Relaxed structures from a DFT study of flake-C13 adsorbed on Mo(321)

They can include metastable forms and reference structures, such as a clean host or a free molecule. Learned potentials proposed many of the starting structures, and made any amorphous part.

A slab (C13Mo99), relaxed in rev-vdW-DF2 with the first 45 atoms held:
112
Lattice="13.6343 0 0 -5.9991 12.2436 0 0 0 22.5" pbc="T T F"
Mo 0 0 6
Mo 2.363 1.36 6
Mo 4.727 2.721 6
Mo 7.09 4.081 6
Mo 9.453 5.442 6
Mo -1.818 6.802 6
Mo 0.545 8.162 6
Mo 2.909 9.523 6
Mo 5.272 10.883 6
Mo 9.271 0.291 6.841
Mo 11.635 1.652 6.841
Mo 0.364 3.012 6.841
Mo 2.727 4.373 6.841
Mo 5.09 5.733 6.841
Mo 7.453 7.093 6.841
Mo -3.818 8.454 6.841
Mo -1.454 9.814 6.841
Mo 0.909 11.175 6.841
Mo 4.908 0.583 7.683
Mo 7.272 1.943 7.683
Mo 9.635 3.304 7.683
Mo -1.636 4.664 7.683
Mo 0.727 6.025 7.683
Mo 3.09 7.385 7.683
Mo 5.454 8.745 7.683
Mo 7.817 10.106 7.683
Mo -3.454 11.466 7.683
Mo 0.545 0.875 8.525
Mo 2.909 2.235 8.525
Mo 5.272 3.595 8.525
Mo 7.635 4.956 8.525
Mo 9.998 6.316 8.525
Mo -1.272 7.677 8.525
Mo 1.091 9.037 8.525
Mo 3.454 10.397 8.525
Mo 5.817 11.758 8.525
Mo 9.817 1.166 9.366
Mo 12.18 2.526 9.366
Mo 0.909 3.887 9.366
Mo 3.272 5.247 9.366
Mo 5.636 6.608 9.366
Mo 7.999 7.968 9.366
Mo -3.272 9.328 9.366
Mo -0.909 10.689 9.366
Mo 1.454 12.049 9.366
Mo 3.118 0.117 10.217
Mo 5.471 1.485 10.239
Mo 7.837 2.853 10.236
Mo -1.086 5.553 10.21
Mo 1.268 6.899 10.201
Mo 3.627 8.263 10.174
Mo 6.01 9.637 10.172
Mo -5.25 10.998 10.188
Mo 10.187 4.197 10.251
Mo 12.414 0.423 11.038
Mo 1.63 9.931 11.046
Mo 4.014 11.299 11.048
Mo 1.159 1.776 11.056
Mo 3.505 3.154 11.096
Mo 5.853 4.497 11.093
Mo 8.216 5.871 11.093
Mo -0.739 8.572 11.084
Mo -3.096 7.226 11.153
Mo 8 0.689 11.889
Mo 10.406 2.008 11.9
Mo -0.839 3.406 11.9
Mo 1.51 4.769 11.907
Mo 3.834 6.151 11.932
Mo 6.183 7.56 11.89
Mo 8.57 8.92 11.906
Mo -2.713 10.251 11.916
Mo -0.348 11.578 11.909
Mo 4.131 9.217 12.64
Mo 1.773 7.773 12.725
Mo 6.554 10.6 12.696
Mo 3.678 1.016 12.791
Mo 6.032 2.338 12.776
Mo 8.424 3.717 12.805
Mo 10.821 5.043 12.756
Mo -0.523 6.393 12.773
Mo -4.694 11.935 12.758
Mo 12.999 1.179 13.504
Mo 1.673 2.638 13.504
Mo 6.32 5.391 13.484
Mo -0.24 9.366 13.503
Mo 2.14 10.715 13.495
Mo 4.553 12.053 13.47
Mo 4.055 3.981 13.727
Mo 8.633 6.752 13.682
Mo -2.537 7.973 13.707
Mo 11.081 2.735 14.203
Mo -0.269 4.198 14.245
Mo 6.447 8.581 14.202
Mo -2.178 11.057 14.217
Mo 6.143 0.058 14.27
Mo 8.417 1.33 14.293
Mo 1.939 5.631 14.265
Mo 4.044 7.177 14.304
Mo -4.623 9.759 14.26
C 9.878 4.424 14.732
C 9.158 3.21 14.96
C 7.772 3.13 15.175
C 5.613 4.402 15.32
C 10.197 6.79 15.318
C 9.388 5.587 15.421
C 5.083 5.705 15.376
C 9.52 8.019 15.402
C 7.069 4.345 15.462
C 5.836 6.918 15.544
C 8.085 8.084 15.52
C 7.926 5.582 15.678
C 7.285 6.88 15.782

A slab (C13Mo99), relaxed in rev-vdW-DF2 with the first 45 atoms held:
112
Lattice="13.6343 0 0 -5.9991 12.2436 0 0 0 22.5" pbc="T T F"
Mo 0 0 6
Mo 2.363 1.36 6
Mo 4.727 2.721 6
Mo 7.09 4.081 6
Mo 9.453 5.442 6
Mo -1.818 6.802 6
Mo 0.545 8.162 6
Mo 2.909 9.523 6
Mo 5.272 10.883 6
Mo 9.271 0.291 6.841
Mo 11.635 1.652 6.841
Mo 0.364 3.012 6.841
Mo 2.727 4.373 6.841
Mo 5.09 5.733 6.841
Mo 7.453 7.093 6.841
Mo -3.818 8.454 6.841
Mo -1.454 9.814 6.841
Mo 0.909 11.175 6.841
Mo 4.908 0.583 7.683
Mo 7.272 1.943 7.683
Mo 9.635 3.304 7.683
Mo -1.636 4.664 7.683
Mo 0.727 6.025 7.683
Mo 3.09 7.385 7.683
Mo 5.454 8.745 7.683
Mo 7.817 10.106 7.683
Mo -3.454 11.466 7.683
Mo 0.545 0.875 8.525
Mo 2.909 2.235 8.525
Mo 5.272 3.595 8.525
Mo 7.635 4.956 8.525
Mo 9.998 6.316 8.525
Mo -1.272 7.677 8.525
Mo 1.091 9.037 8.525
Mo 3.454 10.397 8.525
Mo 5.817 11.758 8.525
Mo 9.817 1.166 9.366
Mo 12.18 2.526 9.366
Mo 0.909 3.887 9.366
Mo 3.272 5.247 9.366
Mo 5.636 6.608 9.366
Mo 7.999 7.968 9.366
Mo -3.272 9.328 9.366
Mo -0.909 10.689 9.366
Mo 1.454 12.049 9.366
Mo 3.11 0.122 10.218
Mo 5.469 1.491 10.228
Mo 10.196 4.203 10.236
Mo -1.111 5.546 10.222
Mo 1.273 6.906 10.198
Mo 3.639 8.265 10.205
Mo 6.009 9.626 10.182
Mo -5.247 10.997 10.195
Mo 7.811 2.843 10.26
Mo 12.411 0.402 11.041
Mo 4.03 11.293 11.046
Mo 1.133 1.791 11.051
Mo 3.491 3.145 11.076
Mo 5.831 4.518 11.128
Mo 8.192 5.876 11.111
Mo -3.077 7.221 11.089
Mo -0.705 8.576 11.055
Mo 1.652 9.928 11.051
Mo 7.989 0.655 11.9
Mo 10.416 2.023 11.879
Mo -0.886 3.408 11.911
Mo 1.444 4.797 11.88
Mo 3.843 6.151 11.921
Mo 6.203 7.54 11.921
Mo 8.563 8.928 11.892
Mo -2.69 10.226 11.909
Mo -0.346 11.586 11.888
Mo 3.669 0.957 12.745
Mo 8.407 3.671 12.669
Mo 1.798 7.766 12.74
Mo 4.162 9.201 12.701
Mo 6.544 10.55 12.713
Mo 6.003 2.366 12.846
Mo 10.727 5.043 12.844
Mo -0.557 6.418 12.761
Mo -4.708 11.883 12.758
Mo 12.953 1.18 13.484
Mo 1.608 2.588 13.491
Mo 3.827 3.96 13.54
Mo -2.529 8.084 13.488
Mo -0.199 9.41 13.489
Mo 2.186 10.706 13.462
Mo 4.585 12.11 13.466
Mo 8.805 6.799 13.617
Mo 6.373 5.338 13.727
Mo 8.6 1.425 14.249
Mo -0.317 4.215 14.236
Mo 6.692 8.428 14.243
Mo -4.56 9.786 14.205
Mo -2.15 11.077 14.245
Mo 11.042 2.77 14.306
Mo 1.874 5.637 14.281
Mo 4.094 7.005 14.296
Mo 6.143 0.144 14.363
C 5.089 3.204 15.069
C 5.748 1.978 15.209
C 9.994 4.26 15.23
C 9.38 5.5 15.197
C 7.307 6.762 15.394
C 5.886 6.82 15.488
C 9.313 3.048 15.576
C 7.989 5.524 15.614
C 5.08 5.644 15.6
C 7.087 1.832 15.676
C 5.753 4.375 15.66
C 7.889 3.023 15.84
C 7.203 4.316 15.789

A slab (C13Mo99), relaxed in rev-vdW-DF2 with the first 45 atoms held:
112
Lattice="13.6343 0 0 -5.9991 12.2436 0 0 0 22.5" pbc="T T F"
Mo 0 0 6
Mo 2.363 1.36 6
Mo 4.727 2.721 6
Mo 7.09 4.081 6
Mo 9.453 5.442 6
Mo -1.818 6.802 6
Mo 0.545 8.162 6
Mo 2.909 9.523 6
Mo 5.272 10.883 6
Mo 9.271 0.291 6.841
Mo 11.635 1.652 6.841
Mo 0.364 3.012 6.841
Mo 2.727 4.373 6.841
Mo 5.09 5.733 6.841
Mo 7.453 7.093 6.841
Mo -3.818 8.454 6.841
Mo -1.454 9.814 6.841
Mo 0.909 11.175 6.841
Mo 4.908 0.583 7.683
Mo 7.272 1.943 7.683
Mo 9.635 3.304 7.683
Mo -1.636 4.664 7.683
Mo 0.727 6.025 7.683
Mo 3.09 7.385 7.683
Mo 5.454 8.745 7.683
Mo 7.817 10.106 7.683
Mo -3.454 11.466 7.683
Mo 0.545 0.875 8.525
Mo 2.909 2.235 8.525
Mo 5.272 3.595 8.525
Mo 7.635 4.956 8.525
Mo 9.998 6.316 8.525
Mo -1.272 7.677 8.525
Mo 1.091 9.037 8.525
Mo 3.454 10.397 8.525
Mo 5.817 11.758 8.525
Mo 9.817 1.166 9.366
Mo 12.18 2.526 9.366
Mo 0.909 3.887 9.366
Mo 3.272 5.247 9.366
Mo 5.636 6.608 9.366
Mo 7.999 7.968 9.366
Mo -3.272 9.328 9.366
Mo -0.909 10.689 9.366
Mo 1.454 12.049 9.366
Mo 3.097 0.117 10.202
Mo 5.469 1.469 10.218
Mo 7.817 2.82 10.22
Mo 10.166 4.191 10.19
Mo -1.077 5.565 10.185
Mo 1.29 6.929 10.212
Mo 3.648 8.271 10.236
Mo 6.004 9.632 10.234
Mo -5.277 10.998 10.212
Mo 12.371 0.396 11.048
Mo 1.105 1.778 11.023
Mo 3.467 3.159 11.087
Mo 5.835 4.5 11.067
Mo 8.201 5.853 11.054
Mo -3.064 7.216 11.054
Mo -0.681 8.599 11.059
Mo 1.688 9.937 11.091
Mo 4.045 11.293 11.103
Mo -0.922 3.469 11.782
Mo 8.067 0.673 11.932
Mo 10.358 2.067 11.925
Mo 1.497 4.8 11.925
Mo 3.823 6.173 11.922
Mo 6.194 7.51 11.919
Mo 8.55 8.851 11.887
Mo -2.715 10.207 11.902
Mo -0.321 11.571 11.926
Mo 3.724 1.01 12.701
Mo 10.721 5.058 12.723
Mo -0.515 6.526 12.71
Mo -4.674 11.896 12.707
Mo 6.057 2.337 12.798
Mo 8.351 3.709 12.75
Mo 1.832 7.772 12.85
Mo 4.201 9.156 12.805
Mo 6.582 10.529 12.823
Mo 12.797 1.449 13.446
Mo 6.35 5.309 13.492
Mo 8.702 6.639 13.499
Mo -2.533 8.018 13.482
Mo -0.21 9.418 13.508
Mo 2.198 10.777 13.515
Mo 1.608 2.543 13.572
Mo 4.064 3.992 13.601
Mo 4.653 12.164 13.711
Mo -0.547 4.397 14.111
Mo 6.2 0.126 14.236
Mo 4.36 6.943 14.227
Mo 8.585 1.545 14.286
Mo 6.737 8.208 14.264
Mo -4.607 9.497 14.27
Mo -2.23 11.058 14.268
Mo 10.694 2.881 14.427
Mo 1.877 5.431 14.386
C 7.734 11.305 14.633
C 3.658 2.216 14.75
C -4.482 11.518 14.905
C 3.407 0.827 14.977
C 6.702 12.239 15.062
C 1.984 0.57 15.299
C 2.827 3.27 15.262
C -0.426 1.243 15.67
C 1.038 1.572 15.705
C 12.343 2.396 15.705
C 1.526 2.956 15.834
C 0.599 4.067 15.947
C -0.762 3.683 15.984
